Relaxed surfaces of TiMo4 (I4/m)

Miller indices refer to the conventional cell with roughly a = 7.0 Å, c = 3.1 Å. A slab's termination, or an adsorbate's site, needn't be the most stable one. Unless it was free, the lattice is the bulk crystal's, which may come from another functional.

A (312) slab (32 Mo and 8 Ti atoms), relaxed in r2SCAN:
40
Lattice="5.2263 0 0 -1.8871 11.6311 0 0 0 23.72" pbc="T T F"
Ti 0.517 3.436 7.484
Mo 4.219 5.854 7.518
Mo 2.888 8.021 7.531
Mo 1.961 1.058 7.564
Mo 1.56 10.437 7.566
Mo 4.786 0.804 8.64
Mo 3.298 3.059 8.637
Mo 0.506 7.706 8.636
Ti -0.916 10.054 8.628
Mo 1.935 5.423 8.665
Mo 2.387 0.403 9.93
Mo 0.949 2.712 9.943
Ti -0.49 5.056 9.899
Mo 3.309 7.402 9.927
Mo 1.894 9.713 9.915
Ti -0.001 0.006 11.225
Mo 3.802 2.341 11.192
Mo 2.348 4.639 11.205
Mo 0.975 6.999 11.21
Mo -0.458 9.283 11.21
Mo 1.463 1.948 12.515
Mo 0.009 4.246 12.528
Ti 3.811 6.581 12.495
Mo 2.382 8.935 12.51
Mo 0.949 11.219 12.51
Ti 4.301 1.531 13.821
Mo 2.862 3.875 13.777
Mo 1.424 6.184 13.79
Mo 0.03 8.506 13.805
Mo -1.385 10.816 13.793
Mo 1.876 1.164 15.055
Mo 0.513 3.528 15.083
Mo 4.251 5.783 15.08
Ti 2.839 8.164 15.092
Mo 1.418 10.512 15.084
Mo 4.819 0.733 16.202
Ti 3.294 3.151 16.236
Mo 1.85 5.529 16.156
Mo 0.364 7.781 16.154
Mo -0.964 10.197 16.189

A (231) slab (28 Mo and 7 Ti atoms), relaxed in r2SCAN with the first 13 atoms held:
35
Lattice="5.2263 0 0 2.3589 8.9959 0 0 0 25.9794" pbc="T T F"
Mo 4.71 3.693 11.009
Mo 2.369 2.368 11.359
Mo 5.217 1.104 11.64
Mo 5.234 8.774 11.99
Ti 2.831 7.48 12.329
Mo 5.653 6.186 12.669
Mo 3.312 4.861 13.019
Mo 6.16 3.597 13.3
Mo 3.819 2.272 13.65
Ti 1.415 0.978 13.989
Mo 6.597 8.68 14.329
Mo 4.256 7.355 14.679
Mo 1.877 6.09 14.959
Ti 2.366 8.914 7.531
Mo 5.186 7.584 7.871
Mo 2.818 6.358 8.139
Mo 5.684 5.146 8.391
Mo 3.418 3.83 8.709
Ti 1.005 2.538 8.987
Mo 3.792 1.225 9.341
Mo 3.774 8.879 9.692
Mo 6.608 7.588 10.006
Mo 4.264 6.271 10.362
Ti 1.886 4.973 10.684
Mo 4.748 4.784 15.308
Ti 2.366 3.479 15.642
Mo 5.205 2.184 15.944
Mo 2.869 0.855 16.351
Mo 2.827 8.578 16.639
Mo 5.706 7.225 16.94
Ti 3.254 5.965 17.323
Mo 6.063 4.643 17.573
Mo 3.8 3.311 17.91
Mo 1.369 2.118 18.12
Mo 4.296 0.952 18.444
